Relaxed structures: amorphous Si79Al21 oxynitride with 32% N

A learned potential made each cell by melting and quenching, and DFT then relaxed it at 0 K.

A cell of the glass, with its volume free (Al8N20O42Si30), relaxed in r2SCAN+rVV10:
100
Lattice="10.6095 0 0 0 10.6095 0 0 0 10.6095" pbc="T T T"
O 7.244 1.652 0.142
O 2.343 3.173 0.192
Si 2.853 9.867 0.183
Si 0.239 5.497 0.448
N 7.644 7.161 0.465
O 9.064 10.114 0.531
O 9.251 5.132 0.566
Si 6.243 8.18 0.592
Si 0.076 10.265 0.792
N 3.067 0.728 0.997
Si 1.851 1.929 1.177
N 0.283 1.26 1.25
Si 5.088 3.87 1.337
Si 7.951 5.747 1.346
O 3.265 8.76 1.286
O 3.789 4.763 1.644
N 6.671 4.474 1.766
N 0.845 5.088 2.04
O 0.377 9.168 1.962
O 5.753 8.383 2.109
O 5.202 2.413 2.255
Al 7.044 2.443 2.518
O 7.999 1.05 2.634
Al 3.734 1.336 2.614
O 9.503 3.236 2.58
Si 2.419 4.322 2.55
Al 9.679 1.5 2.691
N 2.361 2.625 2.68
Al 4.168 8.709 2.789
Si 9.984 4.705 3.005
N 8.473 5.662 3.022
Si 6.98 4.867 3.521
Si 10.513 9.183 3.476
O 9.102 8.51 3.647
O 3.88 10.471 3.769
O 10.342 0.166 3.876
O 5.636 5.719 3.915
O 2.952 4.919 3.973
N 3.596 7.559 4.139
N 7.059 3.316 4.183
Si 4.1 5.969 4.416
O 1.042 8.61 4.459
O 10.497 4.609 4.578
O 9.427 2.078 4.894
Al 8.132 8.31 5.003
O 6.574 9.128 5.044
O 1.9 0.892 5.131
Si 2.314 7.968 5.216
Si 3.226 0.071 5.368
Si 7.78 2.49 5.449
Al 0.224 0.852 5.452
Si 10.011 3.531 5.636
O 8.619 6.94 5.87
N 6.874 1.209 6.146
O 4.169 5.516 6.075
O 1.882 6.714 6.115
O 4.225 0.976 6.228
O 6.736 5.376 6.326
N 2.928 9.242 6.28
Si 6.854 10.097 6.292
O 0.595 2.849 6.479
N 8.581 3.586 6.524
O 8.44 9.587 6.517
O 5.228 3.248 6.766
Si 5.39 4.801 6.935
Si 5.427 1.682 7
Si 7.845 6.311 7.108
N 10.489 0.453 7.253
Al 2.868 6.044 7.351
O 5.827 9.763 7.514
O 4.118 7.401 7.841
Si 0.254 1.981 7.896
Si 3.145 8.785 7.931
Si 9.348 9.949 7.897
Si 8.655 3.926 8.217
N 6.998 7.383 8.166
O 2.721 4.625 8.302
N 8.842 5.59 8.323
O 5.235 5.328 8.45
O 1.865 7.865 8.477
N 5.501 1.356 8.687
O 1.63 2.226 8.674
O 9.737 2.802 8.734
Si 5.498 6.922 8.728
N 9.726 8.511 8.733
O 8.309 0.245 8.796
O 7.229 3.454 8.83
Si 5.368 10.275 9.029
N 3.74 9.746 9.215
Si 1.921 3.699 9.342
Al 8.473 7.179 9.355
Si 0.615 8.262 9.485
Si 6.294 2.477 9.678
O 0.703 4.674 9.767
O 5.16 7.353 10.243
N 1.183 9.701 10.22
N 6.408 9.726 10.324
Si 7.811 0.125 10.355
O 5.185 3.376 10.426
O 0.354 7.05 10.563

A cell of the glass, with its volume free (Al8N20O42Si30), relaxed in r2SCAN+rVV10:
100
Lattice="10.5304 0 0 0 10.5304 0 0 0 10.5304" pbc="T T T"
Si 9.956 3.844 0.237
O 1.664 6.817 0.427
Si 2.365 3.918 0.543
O 3.783 4.739 0.465
O 9.663 2.248 0.625
O 0.826 0.348 0.701
Al 5.138 8.891 0.65
O 2.637 2.387 0.945
O 6.76 2.635 0.92
O 5.472 7.086 0.86
N 3.395 8.886 0.995
O 7.944 6.608 1.423
Si 1.668 1.275 1.697
N 9.631 4.477 1.823
N 6.51 9.086 1.889
O 1.872 4.576 2.084
Al 1.666 6.418 2.098
Si 6.578 7.396 2.093
Al 9.645 2.682 2.423
Si 9.267 6.023 2.441
Si 6.77 2.443 2.542
N 0.018 7.09 2.531
N 2.874 0.544 2.628
Si 3.109 9.424 2.588
N 0.789 2.209 2.867
O 3.208 6.665 2.854
O 6.77 4.014 3
N 5.597 1.297 3.065
O 8.243 1.803 3.072
O 9.826 9.887 3.216
Si 6.075 10.096 3.242
Si 1.837 3.437 3.332
O 1.785 8.799 3.311
Si 0.165 8.552 3.436
N 5.889 6.606 3.462
O 4.551 9.446 3.452
Si 3.937 1.44 3.592
O 3.373 2.972 3.594
Si 6.917 5.327 3.982
N 8.472 6.098 3.983
Si 4.23 6.623 4.055
Al 8.845 0.289 4.352
O 7.227 10.076 4.36
O 1.248 4.192 4.629
O 4.092 5.236 4.905
O 10.275 8.061 4.94
O 9.142 3.538 5.053
O 3.866 7.819 5.094
O 3.789 0.957 5.181
Si 9.275 6.867 5.374
N 6.572 4.644 5.481
Si 0.045 4.171 5.677
O 9.739 0.852 5.753
Si 7.794 3.616 6.031
Si 5.011 4.737 6.141
N 10.156 5.697 6.223
O 7.277 2.111 6.35
Si 3.334 8.496 6.432
Si 2.957 0.817 6.536
O 8.328 7.462 6.57
N 2.238 9.818 6.726
O 4.651 3.278 6.76
O 1.958 1.959 7.022
Al 10.34 1.585 7.209
O 2.547 7.341 7.196
O 4.724 8.94 7.204
N 0.132 3.518 7.308
O 4.841 5.848 7.309
O 8.155 4.278 7.458
O 4.38 0.89 7.733
Si 9.633 4.957 7.713
O 2.441 4.962 7.837
O 10.285 8.628 7.846
Si 7.463 1.582 7.893
N 7.039 10.459 7.911
Si 3.383 6.205 7.986
Si 5.399 10.09 8.046
Si 9.016 7.618 8.075
Si 1.095 9.502 8.069
Si 4.708 2.567 8.224
Al 1.807 3.44 8.289
O 8.969 1.725 8.448
O 0.47 0.44 8.536
N 6.303 2.502 8.852
N 9.431 6.15 8.868
O 3.414 2.909 9.063
N 7.763 7.977 9.209
O 1.963 8.918 9.279
Si 7.485 9.598 9.386
N 3.85 6.925 9.477
O 5.666 9.677 9.686
Al 7.869 6.208 9.946
N 0.982 3.913 10.039
O 8.496 4.1 9.993
N 6.278 5.14 9.995
Al 10.004 0.768 10.147
Si 6.899 3.56 10.108
Si 2.642 7.904 10.337
O 8.52 10.376 10.289
Si 4.815 5.854 10.421

A cell of the glass, with its volume free (Al8N20O42Si30), relaxed in r2SCAN+rVV10:
100
Lattice="10.9537 0 0 0 10.9537 0 0 0 10.9537" pbc="T T T"
Si 8.983 8.004 0.016
N 7.322 8.453 0.035
O 3.186 10.623 0.099
Si 3.001 2.991 0.54
Si 0.173 9.787 0.492
Si 4.502 0.457 0.641
O 1.459 8.818 0.643
Si 2.233 7.421 0.759
O 6.743 2.175 1.037
Al 0.627 4.858 1.306
O 9.684 7.334 1.282
O 1.757 3.548 1.353
O 5.986 4.75 1.37
O 5.439 10.436 1.441
N 3.708 1.744 1.499
O 3.702 7.474 1.473
Al 6.565 9.179 1.474
O 1.315 6.475 1.695
O 10.606 10.077 1.968
Si 6.585 3.445 2.11
O 5.969 7.729 2.647
O 7.864 9.311 2.607
N 8.06 3.79 2.72
O 10.506 5.198 2.682
Al 10.725 7.025 2.733
O 1.382 0.768 2.889
N 9.766 1.501 2.913
Si 4.351 7.27 2.95
Si 2.872 1.29 2.957
Si 10.778 0.253 3.168
O 5.516 3.054 3.252
Al 8.972 5.122 3.523
Si 7.481 8.073 3.536
Si 8.781 2.525 3.626
O 4.292 5.76 3.623
O 3.74 0.082 3.677
N 8.783 6.948 3.907
O 3.052 2.549 4.012
O 0.863 7.668 3.968
N 3.717 8.162 4.237
Si 4.559 2.892 4.509
O 7.64 1.806 4.571
O 10.752 10.335 4.589
O 9.216 3.848 4.813
Si 2.156 7.773 4.946
N 7.024 8.381 5.122
Si 4.04 0.189 5.264
Si 4.024 5.729 5.277
N 5.126 1.491 5.42
O 10.926 2.19 5.409
Al 5.203 8.447 5.425
Si 8.487 7.53 5.644
N 4.572 4.142 5.662
Si 6.748 1.512 5.819
N 2.441 6.205 5.775
O 2.589 0.52 6.013
Si 10.219 3.462 6.048
O 5.12 6.75 6.037
Si 10.952 9.515 6.02
O 4.651 9.937 6.12
N 1.716 8.889 6.16
O 0.216 4.722 6.257
N 9.761 8.371 6.41
Al 0.933 1.295 6.454
N 8.217 6.308 6.793
O 7.667 0.754 6.954
O 6.69 2.87 6.997
Si 1.344 5.629 7.016
Si 5.199 3.733 7.207
Al 6.454 6.417 7.225
Si 2.075 10.231 7.161
N 0.422 10.7 7.231
O 9.316 2.971 7.366
O 1.335 2.452 7.632
Si 8.051 2.107 7.824
Al 9.608 7.062 7.831
O 5.625 5.06 7.928
N 4.101 2.688 7.981
N 0.409 6.573 8.148
O 6.334 7.801 8.309
Si 2.46 3.184 8.447
N 2.185 4.829 8.366
N 2.918 10.934 8.539
Si 4.046 1.303 8.942
O 7.852 1.845 9.39
Si 1.236 5.833 9.456
O 8.652 7.07 9.536
Si 6.878 7.42 9.749
Si 2.118 0.375 10.045
N 2.614 2.115 9.958
O 6.259 3.682 9.95
N 5.267 1.075 10.109
O 2.333 6.787 10.235
O 5.857 6.271 10.308
Si 6.583 2.161 10.384
O 0.329 5.067 10.544
O 9.991 9.167 10.467
O 0.645 0.137 10.567
Si 5.45 4.808 10.807
O 3.911 4.238 10.9
